Relaxed structures from a DFT study of the aqueous cleavage of the Y-O bond of YCl2(H2O)-OY(OH)2(H2O) (a cluster model of Y2O3) by HF with H3O⁺; 3 further explicit waters, its parts already together

They can include metastable forms and fragments. Learned potentials proposed many of the starting structures.

The reactants' complex (2 Cl, 1 F, 16 H, 9 O and 2 Y atoms, charge +1, singlet), relaxed in B3LYP-D4 in a continuum of water:
30
pbc="F F F"
O -0.269 2.301 0.338
Y -0.86 0.044 0.792
O -0.806 0.351 -1.588
O -1.407 -2.126 -0.023
O 1.177 -0.86 0.489
Y 2.717 0.262 -0.647
O 2.173 -1.415 -2.207
Cl 5.227 -0.05 -1.337
Cl 3.219 1.579 1.639
F -0.272 -2.093 -2.314
O 1.493 1.811 -1.541
O -3.09 0.814 0.362
O -2.053 -0.896 2.626
O 0.282 0.858 2.748
H 0.448 2.308 -0.37
H -0.011 0.901 -1.807
H -0.636 -0.536 -2.006
H -0.997 -2.245 -0.935
H 2.551 -1.438 -3.099
H 1.209 -1.717 -2.28
H 1.167 -1.812 0.31
H -3.859 0.367 0.751
H 1.77 2.47 -2.193
H 0.059 2.843 1.071
H -2.343 -2.364 -0.104
H -3.347 1.055 -0.542
H -2.246 -0.341 3.4
H -2.859 -1.412 2.461
H 0.357 0.236 3.489
H 1.207 1.105 2.516

The products' complex (2 Cl, 1 F, 16 H, 9 O and 2 Y atoms, charge +1, singlet), relaxed in B3LYP-D4 in a continuum of water:
30
pbc="F F F"
O -0.159 0.216 1.774
Y -0.147 1.375 -0.273
O -2.255 0.816 -0.451
O 0.17 3.264 -1.689
O 0.354 0.193 -2.049
Y -0.991 -3.008 0.078
O 0.369 -2.274 -1.613
Cl 1.278 -3.781 1.244
Cl -2.057 -5.338 -0.233
F -1.62 -1.983 1.81
O -0.425 3.276 1.176
O 2.363 -0.847 1.977
O -2.508 -1.638 -1.003
O 2.207 1.314 0.3
H 0.722 -0.146 2.031
H -2.911 1.066 0.214
H -0.758 3.131 2.077
H 0.045 3.177 -2.648
H 1.284 -2.589 -1.657
H 0.387 -1.241 -1.826
H 1.055 0.437 -2.668
H 2.154 -1.776 1.737
H -0.802 4.12 0.883
H -0.782 -0.549 1.847
H -0.136 4.155 -1.457
H 2.914 -0.896 2.774
H -2.594 -1.719 -1.966
H -2.438 -0.617 -0.79
H 2.832 1.339 -0.44
H 2.45 0.525 0.841

An intermediate (2 Cl, 1 F, 16 H, 9 O and 2 Y atoms, charge +1, singlet), relaxed in B3LYP-D4 in a continuum of water:
30
pbc="F F F"
O -0.132 0.294 2.121
Y -0.273 1.439 0.067
O -2.364 1.051 -0.346
O 0.201 2.971 -1.679
O 0.282 -0.451 -0.972
Y -0.586 -2.454 -0.412
O 0.037 -2.951 -2.689
Cl 1.827 -3.247 0.459
Cl -1.713 -4.844 -0.598
F -1.203 -2.028 1.592
O -0.557 3.374 1.452
O 2.513 -0.5 1.954
O -2.567 -1.393 -1.118
O 2.121 1.673 0.363
H 0.81 0.045 2.274
H -3.161 1.461 0.014
H -0.958 3.314 2.334
H 1.084 2.999 -2.081
H 0.137 -3.852 -3.033
H 0.709 -2.414 -3.139
H 1.143 -0.47 -1.416
H 2.394 -1.369 1.508
H -0.846 4.225 1.083
H -0.601 -0.579 2.029
H -0.431 3.107 -2.403
H 3.198 -0.636 2.626
H -2.576 -0.411 -0.815
H -3.417 -1.776 -0.853
H 2.444 0.933 0.936
H 2.482 2.489 0.742
